Relaxed surfaces of SnCd3Na2O6 (P3112)

Miller indices refer to the conventional cell with roughly a = 5.7 Å, c = 16.3 Å. A slab's termination, or an adsorbate's site, needn't be the most stable one. Unless it was free, the lattice is the bulk crystal's, which may come from another functional.

A (11-24) slab (45 Cd, 30 Na, 90 O and 15 Sn atoms), relaxed in r2SCAN:
180
Lattice="9.8876 0 0 0 19.742 0 0 0 24.6124" pbc="T T F"
Na 2.24 2.22 7.54
Na 5.505 2.242 7.546
O 3.865 4.03 7.538
Na 8.755 8.738 7.505
O 6.967 10.445 7.51
O 3.616 10.64 7.533
Na 2.179 15.357 7.517
O 3.992 16.967 7.546
O 7.341 17.277 7.537
O 0.354 0.368 7.605
O 0.365 3.918 7.615
O 7.382 3.938 7.611
Cd 2.21 5.432 7.584
Cd 5.542 5.461 7.599
O 0.44 6.789 7.578
O 7.345 6.814 7.601
Na 2.162 8.75 7.552
Cd 5.404 12.05 7.647
Cd 8.7 11.971 7.639
O 0.649 13.417 7.565
Na 8.787 15.358 7.574
O 7.382 0.406 7.688
Cd 8.822 2.188 7.708
Cd 5.41 8.93 7.662
O 0.633 10.566 7.692
O 3.623 13.494 7.684
Cd 5.456 15.406 7.676
O 0.461 17.229 7.7
Cd 2.282 18.569 7.674
Cd 5.537 18.613 7.663
Sn 8.825 5.388 7.818
O 3.993 7.246 7.834
Sn 2.136 12.019 7.789
O 6.978 13.758 7.833
Sn 8.817 18.633 7.822
O 3.878 0.416 7.863
O 2.102 12.036 9.843
O 5.318 2.069 9.948
Cd 3.883 3.858 9.874
O 8.821 5.519 9.859
O 2.417 5.641 9.926
Cd 0.6 7.116 9.945
Cd 7.148 7.145 9.936
O 5.375 8.63 9.95
O 8.593 12.258 9.895
O 8.852 18.626 9.867
Sn 3.858 0.542 9.96
Cd 0.605 0.586 10.015
Cd 7.14 0.592 10.011
O 2.405 2.068 9.979
Na 0.649 3.825 10.002
Na 7.101 3.837 10
O 5.35 5.647 9.959
Sn 3.873 7.151 9.96
O 2.333 8.594 9.969
Cd 0.521 10.357 9.96
Na 3.843 10.437 10.036
Na 7.103 10.405 9.956
O 5.588 12.254 10.029
Cd 0.48 13.716 9.954
Cd 3.792 13.741 9.974
Sn 7.108 13.722 9.965
O 5.624 15.209 9.953
O 8.619 15.189 9.998
Cd 0.578 17.004 10.004
Na 3.86 16.991 9.976
Na 7.115 17.025 10.031
O 2.317 18.843 9.964
O 5.39 18.832 10.047
O 8.837 2.135 10.199
O 8.825 8.766 10.177
O 2.111 15.353 10.193
O 3.891 0.54 12.071
O 3.878 7.202 12.067
O 7.068 13.71 12.075
O 0.425 10.228 12.236
O 7.273 0.77 12.288
Cd 2.232 2.226 12.319
Cd 5.512 2.229 12.309
Sn 8.797 2.216 12.313
O 0.388 3.716 12.328
O 7.345 3.724 12.344
Na 2.233 5.491 12.306
Na 5.525 5.491 12.306
Cd 8.821 5.491 12.306
O 0.388 7.266 12.284
O 7.345 7.258 12.268
Cd 2.232 8.757 12.293
Cd 5.512 8.753 12.304
Sn 8.797 8.767 12.3
O 7.273 10.212 12.324
Na 2.169 12.051 12.276
Cd 5.475 12.065 12.29
Na 8.79 12.071 12.293
O 0.668 13.887 12.342
O 3.676 13.898 12.251
Sn 2.177 15.362 12.306
Cd 5.45 15.362 12.306
Cd 8.737 15.362 12.306
O 0.668 16.838 12.27
Na 2.169 18.674 12.336
Cd 5.475 18.66 12.322
Na 8.79 18.654 12.319
O 0.425 0.755 12.377
O 3.676 16.827 12.361
O 3.878 3.781 12.546
O 3.891 10.442 12.541
O 7.068 17.015 12.538
O 8.825 2.216 14.435
O 8.837 8.847 14.413
O 2.111 15.372 14.419
Na 3.843 0.545 14.577
O 2.333 2.388 14.643
Na 7.101 7.146 14.612
Na 0.649 7.158 14.611
O 2.405 8.915 14.633
Cd 0.605 10.396 14.597
Cd 7.14 10.39 14.601
O 2.317 11.882 14.649
O 5.39 11.893 14.565
Cd 0.578 13.72 14.608
Na 3.86 13.733 14.637
Na 7.115 13.7 14.581
O 8.619 15.536 14.614
Cd 3.792 16.984 14.638
Sn 7.108 17.002 14.648
O 5.588 18.471 14.584
Cd 0.521 0.626 14.653
Na 7.103 0.578 14.657
O 5.375 2.352 14.663
Sn 3.873 3.831 14.653
Cd 7.148 3.838 14.677
Cd 0.6 3.867 14.667
O 2.417 5.342 14.686
O 5.35 5.336 14.653
Cd 3.883 7.124 14.738
O 5.318 8.914 14.664
Sn 3.858 10.441 14.653
O 8.852 12.098 14.745
O 5.624 15.516 14.659
Cd 0.48 17.009 14.658
O 8.593 18.466 14.718
O 8.821 5.464 14.753
O 2.102 18.689 14.77
O 3.878 10.567 16.75
O 3.993 3.736 16.778
Sn 8.825 5.594 16.794
Sn 8.817 12.091 16.79
O 6.978 16.966 16.78
Sn 2.136 18.706 16.823
O 0.633 0.416 16.921
Cd 8.822 8.795 16.904
O 7.382 10.576 16.924
Cd 5.537 12.112 16.95
Cd 2.282 12.156 16.939
O 0.461 13.496 16.912
Cd 5.456 15.318 16.936
O 3.623 17.231 16.929
Cd 5.41 2.052 16.951
O 0.44 4.194 17.035
O 7.345 4.168 17.011
Cd 5.542 5.522 17.013
Cd 2.21 5.551 17.029
O 7.382 7.045 17.001
O 0.365 7.064 16.997
O 0.354 10.614 17.008
Na 8.787 15.366 17.039
O 0.649 17.308 17.047
Cd 5.404 18.675 16.966
Cd 8.7 18.754 16.973
O 3.616 0.343 17.08
O 6.967 0.537 17.102
Na 2.162 2.232 17.061
Na 8.755 2.244 17.107
O 3.865 6.952 17.074
Na 5.505 8.741 17.066
Na 2.24 8.763 17.072
O 7.341 13.448 17.075
O 3.992 13.758 17.067
Na 2.179 15.368 17.096

A (11-23) slab (45 Cd, 30 Na, 90 O and 15 Sn atoms), relaxed in r2SCAN with the first 67 atoms held:
180
Lattice="9.8876 0 0 -4.9438 18.2406 0 0 0 27.4575" pbc="T T F"
O -1.053 5.913 11.606
Cd 0.534 7.544 11.587
Na 7.118 7.538 11.575
Na 3.846 7.557 11.612
O 2.117 9.2 11.598
O -1.26 9.372 11.784
O 5.622 9.343 11.883
Sn -2.761 10.82 12.031
Cd 0.509 10.82 12.031
Cd 3.798 10.82 12.031
O 5.622 12.298 12.179
O -1.26 12.269 12.278
O 2.117 12.44 12.464
Na -2.77 14.103 12.487
Cd 0.534 14.097 12.475
Na 3.846 14.084 12.451
O -1.053 15.728 12.456
O 2.324 15.927 12.677
O 5.368 15.895 12.753
Cd -2.727 17.363 12.902
Cd 0.573 17.366 12.907
Sn 3.853 17.353 12.882
O 0.375 0.621 13.089
O 7.347 0.625 13.112
O 3.88 0.658 13.312
Na 2.196 2.37 13.291
Na 5.54 2.37 13.291
Cd 8.82 2.37 13.291
O 3.88 4.082 13.271
O 0.375 4.12 13.493
O 7.347 4.115 13.47
Sn -1.091 5.628 13.7
Cd 2.217 5.617 13.681
Cd 5.517 5.615 13.675
O 0.424 7.086 13.829
O 7.267 7.054 13.906
O 3.891 7.253 14.127
Na -1.098 8.897 14.132
Na 2.174 8.878 14.096
Cd 5.477 8.884 14.107
O -2.827 10.54 14.119
O 3.684 10.712 14.304
O 0.678 10.683 14.403
Cd -1.145 12.16 14.551
Sn 2.183 12.16 14.551
Cd 5.453 12.16 14.551
O 0.678 13.637 14.7
O 3.684 13.609 14.799
O -2.827 13.78 14.984
Na -1.098 15.423 14.971
Na 2.174 15.443 15.007
Cd 5.477 15.437 14.995
O 3.891 17.068 14.976
O -2.62 17.267 15.197
O 0.424 17.235 15.273
Cd 0.573 0.466 15.427
Sn 3.853 0.453 15.403
Cd 7.161 0.463 15.422
O 2.403 1.965 15.633
O 5.319 1.961 15.609
O 8.824 1.998 15.832
Na 0.596 3.71 15.811
Cd 3.877 3.71 15.811
Na 7.14 3.71 15.811
O -1.064 5.422 15.791
O 2.403 5.455 15.99
O 5.319 5.459 16.014
Na 3.751 11.811 7.402
O 2.39 13.609 7.44
O 5.359 13.464 7.673
Cd -2.869 14.846 7.871
Cd 0.726 14.853 7.867
Sn 3.865 14.845 8.025
O 5.291 16.315 7.987
O -1.062 15.995 8.137
O 2.442 16.355 8.118
Na -2.762 18.125 8.18
Na 0.589 18.122 8.183
O 0.364 1.512 8.432
O 3.848 1.52 8.404
O 7.365 1.543 8.423
Cd 3.872 18.078 8.384
Cd 2.223 2.978 8.622
Cd 5.523 2.96 8.64
Sn 8.817 2.955 8.817
O 0.439 4.344 8.756
O 7.313 4.381 8.798
Na -1.086 6.248 8.974
Na 2.181 6.221 8.99
O 3.983 4.662 9.064
Cd 5.521 6.261 9.083
O 6.986 7.858 9.138
O 3.604 8.12 9.126
O 0.626 8.004 9.329
Cd -1.189 9.38 9.502
Cd 5.426 9.396 9.537
Sn 2.125 9.427 9.58
O 0.661 10.854 9.567
O 3.648 10.927 9.553
O -2.83 11.039 9.915
Na 2.108 12.723 9.911
Cd 5.546 12.733 9.925
Na -1.06 12.622 9.972
O 3.9 14.406 10.009
O -2.621 14.543 10.112
O 0.42 14.515 10.168
Sn -1.092 15.97 10.363
Cd 2.185 16.077 10.446
Cd -4.346 16.058 10.47
O -2.533 17.468 10.49
O 0.346 17.475 10.464
Cd 3.873 1.061 10.734
Na 0.632 1.078 10.819
Na 7.108 1.088 10.826
O 8.817 2.748 10.837
O 3.886 17.577 10.766
O 2.405 2.822 10.943
O 5.347 2.815 10.974
Cd 0.597 4.315 11.186
Sn 3.869 4.315 11.193
Cd 7.153 4.327 11.191
O 2.342 5.755 11.337
O 5.373 5.778 11.313
Cd 0.603 6.913 16.223
Cd 7.138 6.912 16.212
Sn 3.856 6.967 16.241
O 5.39 8.42 16.321
O 2.316 8.39 16.407
O -1.033 8.595 16.546
Na 7.108 10.206 16.627
O 2.1 11.884 16.617
Cd 0.557 10.245 16.65
Na 3.85 10.231 16.662
O -1.274 12.016 16.822
O 5.61 11.985 16.856
Sn -2.797 13.473 17.099
Cd 0.453 13.501 17.12
Cd 3.784 13.46 17.074
O 5.569 14.93 17.187
O -1.326 14.904 17.349
O 2.099 15.114 17.398
O 3.894 0.201 17.462
Na 3.846 16.773 17.489
Na -2.759 16.802 17.568
Cd 0.554 16.913 17.603
O 0.52 0.36 17.715
O 7.206 0.386 17.752
Cd 5.528 1.912 17.93
Cd 2.231 1.86 17.951
Sn 8.843 1.804 18.062
O 0.405 3.32 18.118
O 3.868 3.307 18.156
O 7.379 3.295 18.163
Cd -1.054 4.988 18.326
O 3.884 6.82 18.32
Na 2.236 4.958 18.44
Na 5.512 4.978 18.43
O 7.39 6.789 18.511
O 0.359 6.831 18.6
Sn -1.072 8.314 18.581
Cd 5.538 8.313 18.747
Cd 2.274 8.355 18.73
O 0.454 9.697 18.881
O -2.549 9.614 19.027
O 3.97 9.906 19.052
Cd 5.398 11.492 19.122
O -2.957 13.081 19.165
Na 2.132 11.489 19.339
Na -1.123 11.576 19.273
O 3.597 13.291 19.353
Sn 2.13 14.802 19.438
O 0.615 13.422 19.472
Cd 5.373 14.717 19.629
Cd -1.177 15.087 19.637
O 0.716 16.251 19.745
O 3.621 16.094 19.872
O -3.023 16.274 19.93
O 8.977 1.134 19.984
Cd -4.465 17.823 19.968
Na 2.273 17.96 20.147

A (11-22) slab (36 Cd, 24 Na, 72 O and 12 Sn atoms), relaxed in r2SCAN:
144
Lattice="9.8876 0 0 0 17.0875 0 0 0 26.4793" pbc="T T F"
Na 3.747 12.753 7.45
O 2.402 14.52 7.752
O 5.36 14.343 7.954
O 4.017 5.708 8.118
Na 2.247 7.117 8.21
Cd 0.738 15.678 8.348
Cd 7.021 15.675 8.345
Cd 5.432 7.204 8.352
Sn 3.872 15.661 8.518
O 6.882 8.691 8.629
O 5.301 0.027 8.695
O 3.607 8.921 8.689
O 2.451 0.047 8.833
O 8.834 16.75 8.784
O 0.692 8.738 8.872
Na 0.625 1.749 9.132
Na 7.112 1.767 9.136
Cd 8.69 9.898 9.149
Cd 5.396 10.166 9.22
Cd 3.894 1.737 9.329
Sn 2.127 10.113 9.359
O 3.631 11.628 9.495
O 8.805 3.283 9.632
O 2.417 3.368 9.636
O 0.645 11.492 9.552
O 5.359 3.344 9.689
O 7.078 11.608 9.848
Sn 3.888 4.824 9.945
Cd 0.576 4.654 10.092
Cd 7.17 4.707 10.082
Na 8.847 13.126 10.099
Na 2.1 13.308 10.073
Cd 5.579 13.313 10.067
O 3.913 14.94 10.42
O 2.25 6.165 10.45
O 5.455 6.175 10.504
O 7.265 15.024 10.519
O 0.433 14.987 10.576
O 8.827 6.2 10.792
Cd 0.514 7.798 10.901
Na 7.128 7.85 10.93
Na 3.856 7.909 11.032
Sn 8.803 16.391 10.968
Cd 2.195 16.525 11.087
Cd 5.551 16.498 11.114
O 0.349 0.774 11.317
O 7.366 0.756 11.347
O 2.164 9.556 11.331
O 8.608 9.642 11.453
O 3.901 0.862 11.637
O 5.572 9.659 11.555
Cd 8.811 2.515 11.827
Na 2.234 2.621 11.892
Na 5.525 2.621 11.91
Cd 0.479 11.034 11.907
Sn 7.123 11.047 11.879
Cd 3.805 11.136 11.896
O 3.864 4.309 12.095
O 5.62 12.522 12.206
O 8.623 12.445 12.336
O 0.405 4.206 12.411
O 7.337 4.201 12.408
O 2.104 12.603 12.551
Cd 2.233 5.677 12.736
Sn 8.802 5.64 12.79
Cd 5.511 5.667 12.757
Cd 0.543 14.236 12.803
Na 7.12 14.23 12.834
Na 3.846 14.269 12.798
O 8.843 15.826 12.979
O 0.44 7.092 13.112
O 7.275 7.056 13.212
O 2.331 16.045 13.267
O 5.384 16.009 13.367
O 3.899 7.275 13.5
Na 2.176 8.871 13.645
Cd 0.567 0.347 13.722
Cd 7.177 0.337 13.743
Sn 3.858 0.374 13.689
Na 8.79 8.832 13.681
Cd 5.487 8.865 13.676
O 7.048 10.498 13.929
O 2.393 1.813 14.071
O 5.349 1.808 14.068
O 3.679 10.656 14.144
O 0.676 10.579 14.273
O 8.807 1.705 14.384
Na 0.581 3.393 14.57
Na 7.177 3.392 14.587
Cd 8.748 11.966 14.583
Sn 2.179 12.054 14.6
Cd 5.423 12.067 14.572
Cd 3.867 3.498 14.653
O 8.845 5.152 14.842
O 0.628 13.442 14.924
O 3.665 13.459 15.026
O 2.422 5.257 15.132
O 7.108 13.545 15.149
O 5.293 5.239 15.163
Cd 0.607 6.603 15.366
Cd 7.138 6.576 15.393
Na 8.799 15.192 15.447
Sn 3.859 6.711 15.511
Na 2.184 15.251 15.55
Cd 5.457 15.303 15.578
O 3.883 16.901 15.688
O 5.377 8.114 15.904
O 2.321 8.077 15.961
O 0.511 16.927 15.975
O 7.194 16.936 16.029
O 8.857 8.161 16.059
Cd 2.227 1.306 16.398
Cd 5.52 1.36 16.388
Cd 0.635 9.788 16.413
Na 7.044 9.794 16.407
Na 3.903 9.976 16.38
Sn 8.832 1.19 16.535
O 2.134 11.493 16.632
O 7.361 2.646 16.844
O 0.415 2.67 16.791
O 3.861 2.731 16.847
O 5.589 11.609 16.928
O 8.575 11.473 16.985
Sn 7.071 12.988 17.12
Cd 8.837 4.277 17.15
Na 2.168 4.247 17.343
Na 5.568 4.265 17.347
Cd 0.453 12.935 17.259
Cd 3.746 13.204 17.33
O 7.395 5.967 17.647
O 5.635 14.363 17.607
O 3.89 6.351 17.695
O 0.357 5.987 17.785
O 8.551 14.18 17.79
O 1.938 14.41 17.85
Sn 8.816 7.44 17.962
Cd 2.077 7.426 18.134
Cd 5.681 7.423 18.131
Cd 0.488 15.897 18.127
Na 7.191 15.985 18.269
O 8.96 0.305 18.361
O 0.416 8.759 18.525
O 7.345 8.581 18.727
Na 8.69 10.349 19.029
